Relaxed surfaces of Nd2Rh2AuSi3 (Amm2)

Miller indices refer to the conventional cell with roughly a = 4.2 Å, b = 4.1 Å, c = 17.6 Å. A slab's termination, or an adsorbate's site, needn't be the most stable one. Unless it was free, the lattice is the bulk crystal's, which may come from another functional.

A (001) slab (1 Au, 2 Nd, 2 Rh and 3 Si atoms), relaxed in RPBE with the first 5 atoms held:
8
Lattice="4.1478 0 0 0 4.2059 0 0 0 23.0582" pbc="T T F"
Si 0 2.103 6.617
Nd 2.074 0 7.475
Si 0 2.103 8.954
Rh 0 0 10.23
Rh 2.074 2.103 10.249
Si 2.074 0 11.391
Nd 0 2.103 12.808
Au 2.074 0 14.023

A (001) slab (1 Au, 2 Nd, 2 Rh and 3 Si atoms), relaxed in RPBE with the first 5 atoms held:
8
Lattice="4.1478 0 0 0 4.2059 0 0 0 23.0582" pbc="T T F"
Au 2.074 0 6.473
Nd 0 2.103 7.723
Si 2.074 0 9.065
Rh 0 0 10.328
Rh 2.074 2.103 10.309
Si 0 2.103 11.61
Nd 2.074 0 13.084
Si 0 2.103 13.948

A (001) slab with N added as an adsorbate (2 Au, 1 N, 4 Nd, 4 Rh and 6 Si atoms), relaxed in RPBE with the first 10 atoms held:
17
Lattice="4.1478 4.2059 0 -4.1478 4.2059 0 0 0 23.0582" pbc="T T F"
Au -2.074 4.206 6.473
Au 2.074 4.206 6.473
Nd 0 2.103 7.723
Nd 0 6.309 7.723
Si -2.074 4.206 9.065
Si 2.074 4.206 9.065
Rh 0 0 10.328
Rh -2.074 2.103 10.309
Rh 2.074 2.103 10.309
Rh 0 4.206 10.328
Si -0.033 2.103 11.588
Si 0.033 6.309 11.588
Nd 2.074 4.14 12.961
Nd -2.074 4.272 12.961
Si -0.295 2.103 14.095
Si 0.295 6.309 14.095
N -2.074 2.103 14.223

A (001) slab with O added as an adsorbate (2 Au, 4 Nd, 1 O, 4 Rh and 6 Si atoms), relaxed in RPBE with the first 10 atoms held:
17
Lattice="4.1478 4.2059 0 -4.1478 4.2059 0 0 0 23.0582" pbc="T T F"
Au -2.074 4.206 6.473
Au 2.074 4.206 6.473
Nd 0 2.103 7.723
Nd 0 6.309 7.723
Si -2.074 4.206 9.065
Si 2.074 4.206 9.065
Rh 0 0 10.328
Rh -2.074 2.103 10.309
Rh 2.074 2.103 10.309
Rh 0 4.206 10.328
Si 0 2.119 11.535
Si 0 6.285 11.615
Nd -2.205 4.205 13.108
Nd 2.205 4.205 13.108
Si 0 6.058 13.947
Si 0 2.277 13.969
O 0 0.651 14.416

A (001) slab with O added as an adsorbate (2 Au, 4 Nd, 1 O, 4 Rh and 6 Si atoms), relaxed in RPBE with the first 10 atoms held:
17
Lattice="4.1478 4.2059 0 -4.1478 4.2059 0 0 0 23.0582" pbc="T T F"
Au -2.074 4.206 6.473
Au 2.074 4.206 6.473
Nd 0 2.103 7.723
Nd 0 6.309 7.723
Si -2.074 4.206 9.065
Si 2.074 4.206 9.065
Rh 0 0 10.328
Rh -2.074 2.103 10.309
Rh 2.074 2.103 10.309
Rh 0 4.206 10.328
Si 0.016 6.309 11.532
Si -0.026 2.103 11.62
Nd 2.076 4.069 13.107
Nd -2.071 4.343 13.107
Si -0.254 2.103 13.958
Si 0.173 6.309 13.959
O -1.455 6.309 14.411
